Relaxed surfaces of Co19Si8B4 (C2)

Miller indices refer to the conventional cell with roughly a = 9.6 Å, b = 8.6 Å, c = 8.5 Å, beta = 116.0°. A slab's termination, or an adsorbate's site, needn't be the most stable one. Unless it was free, the lattice is the bulk crystal's, which may come from another functional.

A (110) slab (8 B, 38 Co and 16 Si atoms, net moment 36.6 μB), relaxed in r2SCAN with the first 25 atoms held:
62
Lattice="6.3876 0 0 -2.7593 7.9571 0 0 0 24.7996" pbc="T T F"
B 2.148 2.987 10.034
B 1.473 5.009 10.021
B 0.778 6.969 10.045
B 2.834 0.969 10.059
Co 4.809 0.564 10.817
Co 0.869 1.436 10.82
Co 3.38 4.56 10.823
Co -0.463 5.443 10.821
Si 5.271 3.212 11.095
Si 3.992 6.893 11.105
Co 3.248 2.223 11.714
Co 1.083 3.706 11.712
Co 1.852 6.23 11.755
Co -0.31 7.694 11.752
Co -0.775 2.244 13.045
Si 4.17 0.421 13.056
Si 1.487 1.687 13.057
Si 2.884 4.1 13.058
Si 0.185 5.395 13.057
Co 4.39 5.708 13.065
Co 3.623 7.955 13.056
Co 3.245 2.221 14.407
Co 1.081 3.697 14.405
Co 1.861 6.209 14.353
Co -0.306 7.684 14.356
Co 6.031 1.001 6.699
Si 3.734 2.117 7.047
Si 0.747 3.297 7.029
Si 2.179 6.668 7.021
Si -0.825 7.861 7.043
Co 5.047 3.831 7.115
Co -2.121 6.134 7.106
Co 2.525 4.276 8.122
Co 0.399 5.703 8.106
Co 3.873 0.239 8.277
Co 1.798 1.768 8.291
Si 6.03 1.01 8.949
Si 4.653 4.994 8.998
Co 4.047 2.572 9.294
Co 0.246 3.488 9.286
Co 2.685 6.506 9.281
Co -1.131 7.389 9.289
Si 5.279 3.18 15.022
Si 3.995 6.885 15.018
Co 4.861 0.57 15.277
Co 0.821 1.4 15.278
Co 3.421 4.554 15.278
Co -0.496 5.414 15.275
B 2.831 0.969 16.031
B 0.788 6.962 16.028
B 2.153 2.971 16.057
B 1.469 4.972 16.054
Co 4.131 2.554 16.874
Co 0.172 3.408 16.877
Co 2.764 6.534 16.887
Co -1.213 7.379 16.889
Si 6.029 0.998 17.339
Si 4.661 4.971 17.294
Co 3.833 0.219 17.598
Co 1.841 1.747 17.608
Co 2.458 4.187 17.641
Co 0.491 5.741 17.628

A (001) slab (8 B, 38 Co and 16 Si atoms, net moment 37 μB), relaxed in r2SCAN with the first 25 atoms held:
62
Lattice="6.3876 0 0 -0.6874 6.3505 0 0 0 28.6185" pbc="T T F"
Si 2.436 1.683 11.354
Co 4.525 5.019 11.615
Co 0.296 2.094 12.186
Co 4.368 0.961 12.644
Si 2.429 5.408 12.557
B 6.305 0.066 12.807
Co 0.304 4.557 13.015
Co 2.834 3.177 13.09
Si 5.016 3.072 13.386
Co 1.824 0.689 13.484
Co 4.369 5.209 14.047
Co 5.914 1.267 14.572
Si 1.328 2.67 14.617
B -0.096 5.8 14.733
Si 3.714 0.528 14.849
Co 1.826 4.936 14.894
Co 5.912 3.824 15.419
Co 1.692 0.807 15.982
Si 3.717 4.238 16.08
Co 4.057 2.079 16.376
Co 5.013 6.064 16.451
B 0.59 5.195 16.658
Co 1.689 3.366 16.822
Si -0.07 1.917 16.909
Co 2.565 5.79 17.28
Co 3.202 3.727 7.136
Si 4.997 5.225 7.061
Co 5.991 1.063 7.383
Si 1.114 2.685 7.416
B 4.232 1.915 7.489
Co 3.122 6.291 7.888
Si 1.576 0.338 8.292
Co 5.36 3.333 8.312
Co 1.299 4.53 8.716
Co 2.92 2.176 8.937
B 4.91 1.294 9.13
Co 5.338 5.831 9.297
Si 3.574 4.399 9.36
Co 0.505 1.91 9.699
Co 3.622 0.08 10.3
Si -0.135 4.008 10.507
Co 4.538 2.547 10.782
Co 2.06 3.881 10.939
B 5.61 0.692 10.956
Co 0.49 6.169 11.13
Co 5.696 3.954 17.861
Si 2.612 1.52 18.086
Co 0.888 0.064 18.352
B 1.27 4.571 18.536
Co 4.845 1.448 18.582
Co 3.283 3.672 18.608
Si 4.517 5.563 18.899
Co 0.869 2.543 19.127
Co 2.385 5.967 19.733
Co 0.077 4.778 20.24
B 2.012 3.908 20.259
Co 3.066 2.031 20.409
Si 5.199 2.873 20.375
Co 5.455 0.569 20.742
Si 1.314 0.603 20.805
Co 3.842 4.581 20.933
Co 0.864 2.739 21.502

A (111) slab (12 B, 57 Co and 24 Si atoms, net moment 53.8 μB), relaxed in r2SCAN with the first 31 atoms held:
93
Lattice="6.3876 0 0 2.9409 11.6233 0 0 0 25.6796" pbc="T T F"
Co 5.613 1.909 11.141
Si 3.305 9.698 11.201
B 7.174 7.525 11.253
Co 5.39 10.718 11.338
Si 1.487 1.439 11.441
Co 5.925 5.801 11.409
Co 1.081 3.857 11.55
Co 5.237 8.311 11.711
Co 3.383 5.043 11.875
Si 4.17 0.357 12.098
Co 7.552 9.469 12.101
Co 2.693 7.557 12.172
Co 3.245 2.596 12.318
Si 5.273 3.741 12.321
B 7.848 5.803 12.314
Co 9.323 11.619 12.317
Si 4.583 6.547 13.104
B 2.147 4.092 13.383
Co 6.783 7.289 13.375
Co 0.874 2.377 13.485
Co 3.703 9.703 13.492
Co 2.454 0.438 13.569
Si 5.885 9.431 13.648
Co 6.57 4.886 13.791
Co 4.805 1.639 13.932
Co 2.56 6.022 14.146
Co 4.122 4.139 14.242
Si 2.197 8.325 14.321
Co 7.561 10.8 14.332
B 2.85 2.412 14.387
Si 0.357 0.121 14.538
Si 4.032 4.653 7.095
Co 6.656 1.111 7.343
B 1.453 2.722 7.347
Si 5.264 8.2 7.272
Co 2.96 8.695 7.286
Co 5.914 5.868 7.432
Co 5.93 3.471 7.617
Co 4.72 10.693 7.552
Co 3.923 0.242 7.836
B 2.149 1.15 7.809
Si 7.731 7.161 7.81
Co 1.847 4.686 7.901
Si 8.813 10.689 7.96
Co 3.34 2.763 8.095
Co 3.607 6.744 8.127
Co 6.885 9.403 8.23
Si 5.234 1.698 8.937
Co 1.066 2.45 9.332
B 5.807 10.841 9.282
Co 4.357 4.944 9.408
Co 4.517 9.149 9.354
Si 6.545 4.585 9.521
Co 6.084 7.242 9.451
Co 0.839 0.022 9.675
Co 8.439 8.403 9.795
Co 3.255 1.181 10.052
Co 7.804 10.945 10.104
Si 2.914 3.479 10.201
Co 1.859 5.964 10.179
B 6.506 9.221 10.239
Si 3.969 6.951 10.412
Co 4.921 6.744 15.273
B 3.552 0.708 15.396
Si 6.098 2.849 15.353
Co 1.775 3.92 15.482
Co 5.209 10.615 15.525
Si 7.185 6.278 15.56
Co 6.785 8.687 15.69
Co 1.597 1.493 15.874
Co 2.713 9.881 15.979
Co 3.947 2.659 16.174
Si 3.507 5.184 16.264
Co 5.511 0.741 16.355
Co 5.731 4.787 16.378
Co 2.588 7.417 16.366
B 7.139 10.658 16.407
Si 4.603 8.579 16.524
Co 3.157 0.506 17.408
Si 4.008 11.193 17.503
Co 6.483 2.929 17.638
Co 6.603 7.138 17.604
B 7.78 8.814 17.68
Si 2.311 2.798 17.77
Co 1.779 5.277 17.766
Co 5.971 9.713 17.888
Co 4.178 6.582 18.024
Co 8.156 10.868 18.216
Co 4.128 4.078 18.314
B 2.146 7.276 18.313
Co 3.268 8.961 18.302
Si 4.659 1.788 18.367
Si 6.054 5.143 18.623

A (11-1) slab (8 B, 38 Co and 16 Si atoms, net moment 38.6 μB), relaxed in r2SCAN with the first 25 atoms held:
62
Lattice="6.3876 0 0 -2.0719 8.4963 0 0 0 25.6442" pbc="T T F"
B 1.461 1.358 10.684
Co 3.623 5.604 10.688
Si 1.411 5.901 10.989
Si 3.986 3.473 11.327
Co 0.489 8.123 11.323
Co -0.306 4.489 11.41
Si 4.583 0.763 11.591
Si -1.273 6.792 11.888
B 0.786 2.79 12.111
Co 2.854 7.193 12.276
Co 0.395 0.672 12.375
Co 2.693 1.904 12.357
Co 2.045 4.416 12.662
Co 5.237 2.528 12.982
Co 0.486 6.209 13.218
Co 4.502 5.023 13.276
B 0.091 4.153 13.52
Si 0.125 8.489 13.603
Co 1.165 2.419 14.199
Si 3.305 3.347 14.212
Si 2.514 6.472 14.332
Co -1.679 7.249 14.265
Si 5.885 0.905 14.522
Co 3.703 1.12 14.751
B -0.613 5.52 14.92
Co 2.647 7.51 7.201
Co 3.152 0.731 7.681
Co -1.123 7.972 7.692
Si 2.526 3.153 8.06
B 0.818 7.186 8.05
Si 5.358 0.903 8.441
Si 4.024 6.268 8.512
Co 1.95 5.394 8.557
Co 1.059 1.667 8.739
Si 0.194 3.924 8.911
Co 4.358 3.979 9.1
B 0.055 8.442 9.308
Co -0.29 6.262 9.452
Co 2.101 7.632 9.638
Co 3.416 1.636 9.837
Co -1.901 8.186 10.135
Co 1.862 3.474 10.4
Co -0.489 2.236 10.473
Co 5.377 3.41 15.247
Co 1.352 4.679 15.159
Co 0.623 7.231 15.487
Co 3.834 5.28 15.761
Co 3.119 7.83 16.046
Co 1.146 0.639 16.118
B -1.318 6.948 16.331
Co 2.955 2.698 16.359
Si 0.681 2.965 16.743
Co -0.211 5.252 16.928
Si 3.271 0.508 17.001
Co 5.297 1.563 17.06
Si 1.758 6.377 17.349
Si 4.603 3.799 17.581
B -2.011 8.278 17.589
Co 2.271 4.31 17.717
Co 4.024 6.244 17.964
Co -0.171 7.501 17.975
Co 2.591 8.105 18.54

A (021) slab (12 B, 57 Co and 24 Si atoms, net moment 56.7 μB), relaxed in r2SCAN with the first 31 atoms held:
93
Lattice="8.7453 0 0 -1.1367 9.4388 0 0 0 24.3668" pbc="T T F"
B 2.486 6.955 10.728
Co 5.947 8.17 10.726
Si -0.332 8.771 10.873
Co -0.342 4.613 11.018
Co 4.428 6.052 10.999
Co 5.378 0.702 11.215
Si 6.632 2.786 11.192
Co 2.274 4.907 11.207
Si 1.11 2.88 11.271
Co 7.976 0.976 11.378
Co 2.073 8.926 11.365
Co 4.375 3.222 11.539
Si 6.912 6.314 11.587
Co 0.544 6.81 11.634
B 4.038 8.062 11.681
Co 1.345 0.985 12.605
Si 3.648 1.427 12.595
Co 6.099 4.469 12.591
B 5.527 9.188 12.599
Co 2.725 6.894 12.862
Co 7.43 8.31 12.878
Co -0.326 2.964 13.027
Si 3.943 4.974 13.012
Co 5.319 7.104 13.086
Co 6.239 1.757 13.241
Si 1.168 5.181 13.186
Co 2.283 3.187 13.279
Si 0.986 8.389 13.3
B 8.159 0.876 13.505
Co 3.587 9.088 13.521
Co 7.825 5.717 13.641
B 5.187 2.446 7.168
Co -0.166 3.804 7.184
Si 2.362 4.446 7.16
B 6.523 3.577 7.32
Co 7.099 1.667 7.389
Si -0.818 7.741 7.353
Co 1.051 9.388 7.448
Co 4.933 0.455 7.55
Si 2.787 7.83 7.535
Co 4.676 4.324 7.615
Co 6.909 5.591 7.562
Co 0.757 6.1 7.7
Si 0.835 1.826 7.753
Co 3.149 2.319 7.848
Co 5.665 8.243 7.765
Si 5.103 6.327 8.757
Co 7.571 9.369 8.84
B -0.527 4.8 8.918
Co 2.836 5.972 8.899
Co 5.342 2.426 9.217
Co 1.344 3.849 9.174
Si 6.584 0.514 9.293
Co 1.197 7.927 9.335
Co 8.047 2.568 9.408
Si 3.783 0.728 9.466
Co 7.76 6.759 9.531
Si 3.642 3.941 9.553
Co 3.801 8.16 9.595
Co 6.24 4.629 9.826
B 0.906 5.844 9.794
Co 1.666 1.233 9.888
B 0.97 1.969 14.461
Co 4.413 3.228 14.476
Si 6.917 3.805 14.611
Co 2.906 1.074 14.72
Co 5.747 9.08 14.708
Co 2.708 5.157 14.916
Si 4.013 7.282 14.923
Co -0.375 9.367 14.89
Co 5.369 5.456 14.982
Co 0.53 3.941 15.107
Si 7.215 7.333 15.056
Si 5.355 1.377 15.268
Co 7.769 1.825 15.327
Co 1.814 7.769 15.311
B 2.444 3.017 15.365
Co 7.463 5.453 16.412
Si 1.024 5.888 16.402
Co 3.713 8.958 16.46
Co 1.16 1.79 16.562
Co 5.916 3.48 16.585
B 4.066 4.255 16.587
Co 5.668 7.377 16.725
Si 2.596 0.002 16.82
Co 3.762 2.146 16.758
Si 6.986 9.349 16.759
Co 3.512 6.222 16.873
Co -0.185 7.76 16.908
B 5.408 5.383 17.018
Si 8.177 3.272 17.119
Co 2.09 3.985 17.091
Co 6.345 1.203 17.305

A (10-1) slab (12 B, 57 Co and 24 Si atoms, net moment 57.5 μB), relaxed in r2SCAN with the first 35 atoms held:
93
Lattice="8.5335 0 0 0 9.5295 0 0 0 24.7853" pbc="T T F"
Co 2.491 0.12 10.226
Co 6.795 4.851 10.231
Co 1.731 3.72 10.782
Co 6.022 8.469 10.826
Si 1.38 7.794 11.097
Co 7.861 2.715 11.321
Si 5.637 3.164 11.345
Co 3.633 7.518 11.315
B 4.267 0 11.472
Co 8.525 0 11.472
B 8.519 4.765 11.472
Co 3.633 2.012 11.629
Si 5.637 6.365 11.599
Co 7.861 6.814 11.622
Si 1.38 1.735 11.846
Co 6.022 1.06 12.117
Co 1.731 5.81 12.161
Co 6.795 4.678 12.712
Co 2.491 9.41 12.717
Si 2.874 3.881 12.814
Co 4.257 5.568 13.123
Si 7.146 8.793 13.092
Co 0.627 3.671 13.162
Co 4.915 8.41 13.189
B 4.261 0.9 13.346
B 8.527 5.736 13.369
Co 0.649 7.756 13.526
Co 8.524 1.068 13.592
Co 4.893 2.966 13.553
Si 2.879 7.373 13.623
Si 7.141 2.755 13.901
Co 2.528 1.958 14.003
Co 6.758 6.757 13.998
Co 5.998 0.827 14.554
Co 1.756 5.577 14.598
Co 5.893 6.664 7.082
Co 1.793 1.975 7.236
Si 5.69 1.173 7.446
Co 7.944 0.889 7.576
Co 4.184 2.826 7.58
Si 1.247 6.12 7.602
Co 3.577 5.579 7.675
Co 7.965 4.82 7.839
Co 3.679 0.137 7.874
B 0.069 2.845 7.905
B 4.261 7.67 7.886
Si 1.444 9.421 7.933
Si 5.669 4.622 7.982
Co 1.814 3.998 8.369
Co 5.987 8.663 8.385
Co 6.774 2.782 8.789
Co 2.496 7.564 8.808
Si 7.209 6.743 8.931
Si 2.879 2.134 9.305
Co 8.528 8.458 9.324
Co 4.908 6.527 9.436
Co 0.637 1.732 9.534
B 8.525 3.8 9.577
B 4.266 8.62 9.593
Co 4.277 3.903 9.708
Si 7.124 0.74 9.846
Co 4.912 1.142 9.767
Co 0.633 5.857 9.816
Si 2.897 5.635 10.141
Si 5.679 4.883 14.849
Si 1.402 0.234 15.089
Co 7.914 4.621 15.061
Co 3.619 9.338 15.07
B 0.01 6.639 15.249
B 4.256 1.854 15.263
Co 3.604 3.983 15.286
Co 4.235 6.622 15.275
Co 7.918 8.677 15.315
Si 1.333 3.438 15.407
Si 5.676 8.378 15.558
Co 1.772 7.679 16.035
Co 6.019 2.919 16.053
Co 2.548 1.757 16.485
Co 6.747 6.528 16.474
Si 7.227 1.069 16.565
B 4.209 2.855 16.923
Co 0.589 5.597 16.947
Co 4.917 0.806 16.953
Si 2.853 5.904 16.978
B 8.503 7.582 16.953
Co 0.124 2.796 17.145
Co 0.606 0.072 17.245
Co 4.886 4.878 17.181
Si 7.159 4.463 17.34
Co 4.457 7.669 17.357
Si 2.869 9.253 17.418
Co 2.444 3.788 17.554
Co 6.785 8.632 17.624

A (20-1) slab (12 B, 57 Co and 24 Si atoms, net moment 54.9 μB), relaxed in r2SCAN with the first 36 atoms held:
93
Lattice="8.5335 0 0 -4.2667 7.6338 0 0 0 28.047" pbc="T T F"
Co 4.257 2.628 11.261
Co -0.672 5.999 11.418
Si -2.897 5.596 11.62
Si 2.879 0.812 11.719
Co 0.649 0.527 11.992
Co 1.731 2.893 12.217
B -0.015 4.142 12.3
Co 1.731 5.392 12.383
Co 4.915 0.124 12.608
Si 2.879 7.473 12.881
Si 5.637 2.688 12.98
Co -0.672 2.286 13.182
Co 4.257 5.657 13.339
Co -1.739 4.68 13.421
B -0.006 5.925 13.469
Co -1.776 7.123 13.512
Co 3.633 1.826 13.797
Si 2.874 4.038 13.904
Si 1.38 1.694 14.122
Co 0.627 4.027 14.31
Co 1.756 6.393 14.617
B 4.267 0 14.654
Co 8.525 0 14.654
Co 6.022 1.241 14.692
Co 4.893 3.607 14.998
Si -2.886 5.94 15.186
Si -1.393 3.596 15.405
Co -0.634 5.807 15.512
Co 2.491 0.511 15.796
B 4.261 1.709 15.839
Co 2.528 2.954 15.888
Co -0.01 1.977 15.97
Co 3.594 5.348 16.127
Si 1.37 4.945 16.328
Si 7.146 0.16 16.427
Co 0.649 7.51 16.701
Si 7.156 1.663 7.102
Co 4.963 1.129 7.52
Co 5.893 3.579 7.542
B 4.25 4.817 7.741
Co -2.628 6.041 7.783
Si 2.808 0.496 7.967
Co 0.54 0.708 8.001
B 4.031 6.488 8.169
Si 1.236 3.444 8.255
Co 3.495 2.883 8.373
Co 0.127 6.327 8.527
Co 2.53 5.257 8.67
Co 6.807 0.131 8.832
Co -0.644 2.508 9.117
Si -1.365 4.731 9.14
Si 5.612 2.375 9.426
Co 4.867 4.621 9.677
Co 4.246 0.594 9.905
Co 1.741 1.898 9.943
Co -2.431 7.075 9.912
B 0.004 0.706 9.992
Co 0.609 4.265 10.326
Si 1.419 6.559 10.472
Si 2.844 4.251 10.666
Co 3.656 6.459 10.804
Co 6.724 1.157 11.081
B -0.01 2.362 11.139
Co -1.744 3.618 11.167
Co 6.01 2.245 16.892
B 4.262 3.508 16.982
Co -2.494 4.776 17.086
Co -3.62 7.097 17.305
Si 1.436 1.948 17.703
Si -1.397 6.945 17.686
Co 3.648 1.645 17.889
Co 2.526 4.02 18.119
Co 0.046 5.203 18.142
B 4.276 5.216 18.126
Co 2.43 6.44 18.217
Co -0.591 1.191 18.407
Si -1.273 3.402 18.476
Si 5.706 0.969 18.754
Co 4.961 3.392 18.902
Co -2.525 5.802 19.357
Co 1.829 0.65 19.56
Co -0.11 7.051 19.639
Co 0.657 2.949 19.685
B 4.49 7.074 19.99
Si 2.87 2.897 20.087
Si 1.483 5.181 20.087
Co 3.751 5.192 20.068
B -0.002 1.115 20.375
Co 6.881 2.282 20.428
Co 2.547 7.45 20.393
Co -0.8 4.701 20.524
Co 4.541 1.541 20.584
Si 5.518 4.042 21.02

A (100) slab (12 B, 57 Co and 24 Si atoms, net moment 55.6 μB), relaxed in r2SCAN:
93
Lattice="8.422 0 0 0 8.5335 0 0 0 26.0942" pbc="T T F"
Co 3.145 3.688 7.188
Co 7.375 3.685 7.166
Co 1.051 4.888 7.176
Co 5.263 4.86 7.184
Si 7.267 1.452 7.327
Si 1.163 7.127 7.345
Si 3.32 1.472 7.364
Si 5.101 7.074 7.376
Co 1.026 2.48 8.021
Co 7.382 6.076 8.029
Co 5.282 2.523 8.102
Co 3.142 6.017 8.107
Co 2.354 0.024 8.735
Co 8.409 0.004 8.717
Co 6.086 8.529 8.749
B 0.018 4.269 8.792
B 2.071 4.272 8.819
B 4.194 4.279 8.795
B 6.345 4.277 8.793
Co 3.107 2.534 9.451
Co 7.368 2.457 9.473
Co 5.304 6.008 9.46
Co 1.071 6.1 9.472
Si 1.108 1.394 10.13
Si 5 1.363 10.114
Si 3.408 7.185 10.107
Si 7.327 7.139 10.153
Co 1.043 3.627 10.548
Co 5.24 3.62 10.505
Co 7.394 4.889 10.514
Co 3.158 4.952 10.546
Co 3.124 0.624 11.315
Co 7.366 0.661 11.299
Co 1.042 7.9 11.287
Co 5.284 7.907 11.31
Si 3.204 2.881 11.671
Si 7.119 2.893 11.698
Si 5.509 5.648 11.682
Si 0.97 5.661 11.688
Co 5.229 1.731 12.392
Co 1.032 1.776 12.376
Co 3.143 6.78 12.358
Co 7.39 6.803 12.415
B 0.013 0.007 13.035
B 6.304 0.02 13.047
Co 2.093 4.269 13.047
Co 4.458 4.273 13.03
B 2.093 8.525 13.047
B 4.172 0.007 13.06
Co 8.15 4.273 13.064
Co 7.378 1.731 13.702
Co 3.154 1.776 13.718
Co 1.042 6.78 13.736
Co 5.218 6.803 13.679
Si 0.982 2.881 14.423
Si 5.489 2.893 14.396
Si 7.099 5.648 14.413
Si 3.216 5.661 14.406
Co 1.061 0.624 14.779
Co 5.241 0.661 14.795
Co 3.143 7.9 14.808
Co 7.323 7.907 14.784
Co 3.143 3.627 15.546
Co 1.028 4.952 15.548
Co 7.367 3.62 15.589
Co 5.214 4.889 15.58
Si 5.28 7.139 15.941
Si 3.078 1.394 15.964
Si 7.608 1.363 15.98
Si 0.777 7.185 15.988
Co 1.078 2.534 16.644
Co 5.24 2.457 16.621
Co 7.304 6.008 16.634
Co 3.115 6.1 16.623
B 2.114 4.272 17.275
B 4.168 4.269 17.302
B 6.263 4.277 17.301
B 8.413 4.279 17.299
Co 6.522 8.529 17.345
Co 1.832 0.024 17.359
Co 4.199 0.004 17.377
Co 7.325 2.523 17.992
Co 1.043 6.017 17.987
Co 3.16 2.48 18.073
Co 5.226 6.076 18.065
Si 0.866 1.472 18.73
Si 3.022 7.127 18.749
Si 7.506 7.074 18.718
Si 5.341 1.452 18.767
Co 1.04 3.688 18.906
Co 5.233 3.685 18.928
Co 3.135 4.888 18.918
Co 7.344 4.86 18.91

A (010) slab (12 B, 57 Co and 24 Si atoms, net moment 55.2 μB), relaxed in r2SCAN with the first 31 atoms held:
93
Lattice="8.422 0 0 4.1855 8.5361 0 0 0 26.085" pbc="T T F"
Co 5.231 3.639 11.314
Co 9.452 3.607 11.277
Co 3.155 4.929 11.277
Co 7.376 4.897 11.314
Si 1.124 1.38 11.665
Si 5.021 1.388 11.66
Si 7.586 7.148 11.66
Si 11.483 7.156 11.665
Co 3.128 2.536 12.419
Co 7.35 2.499 12.38
Co 5.258 6.037 12.38
Co 9.48 6 12.419
Co 0 0 13.044
Co 6.048 0.014 13.043
B 8.435 4.241 13.046
B 4.172 4.295 13.046
B 6.304 4.268 13.038
Co 6.56 8.522 13.043
B 2.093 4.268 13.053
Co 5.276 2.537 13.679
Co 9.473 2.502 13.701
Co 3.134 6.034 13.701
Co 7.332 5.999 13.679
Si 3.386 1.377 14.422
Si 7.315 1.388 14.433
Si 5.292 7.148 14.433
Si 9.222 7.159 14.422
Co 3.142 3.605 14.808
Co 7.386 3.638 14.783
Co 5.221 4.898 14.783
Co 9.465 4.931 14.808
Co 5.283 0.531 7.166
Co 1.032 0.671 7.173
Co 11.576 7.865 7.173
Co 7.325 8.005 7.166
Si 5.389 2.743 7.286
Si 7.218 5.793 7.286
Si 9.329 2.934 7.38
Si 3.278 5.602 7.38
Co 3.144 1.834 8.01
Co 9.464 6.702 8.01
Co 7.375 1.713 8.081
Co 5.232 6.823 8.081
Co 4.55 4.215 8.725
Co 8.058 4.321 8.725
B 0 0 8.81
B 2.076 0.045 8.782
B 4.211 0 8.773
Co 2.093 4.268 8.757
B 10.532 8.492 8.782
Co 5.232 1.719 9.432
Co 7.375 6.817 9.432
Co 1.01 1.852 9.467
Co 11.597 6.684 9.467
Si 3.227 2.895 10.124
Si 7.104 2.899 10.118
Si 5.503 5.637 10.118
Si 9.381 5.641 10.124
Co 3.124 0.642 10.505
Co 7.375 0.663 10.531
Co 5.232 7.873 10.531
Co 9.483 7.894 10.505
Co 1.077 0.669 15.549
Co 11.531 7.867 15.549
Co 5.278 0.634 15.596
Co 7.329 7.902 15.596
Si 5.519 2.894 15.969
Si 9.376 2.9 15.97
Si 3.231 5.636 15.97
Si 7.089 5.642 15.969
Co 3.189 1.85 16.624
Co 9.418 6.686 16.624
Co 7.402 1.725 16.66
Co 5.206 6.811 16.66
B 0 0 17.285
B 4.211 0 17.309
B 2.104 0.057 17.31
Co 2.093 4.268 17.335
B 10.503 8.479 17.31
Co 8.059 4.224 17.361
Co 4.548 4.312 17.361
Co 5.249 1.717 18.015
Co 7.359 6.819 18.015
Co 1.065 1.834 18.078
Co 11.542 6.702 18.078
Si 3.287 2.932 18.715
Si 9.321 5.604 18.715
Si 7.246 2.743 18.804
Si 5.361 5.794 18.804
Co 7.357 0.531 18.917
Co 3.172 0.671 18.924
Co 9.435 7.865 18.924
Co 5.251 8.005 18.917
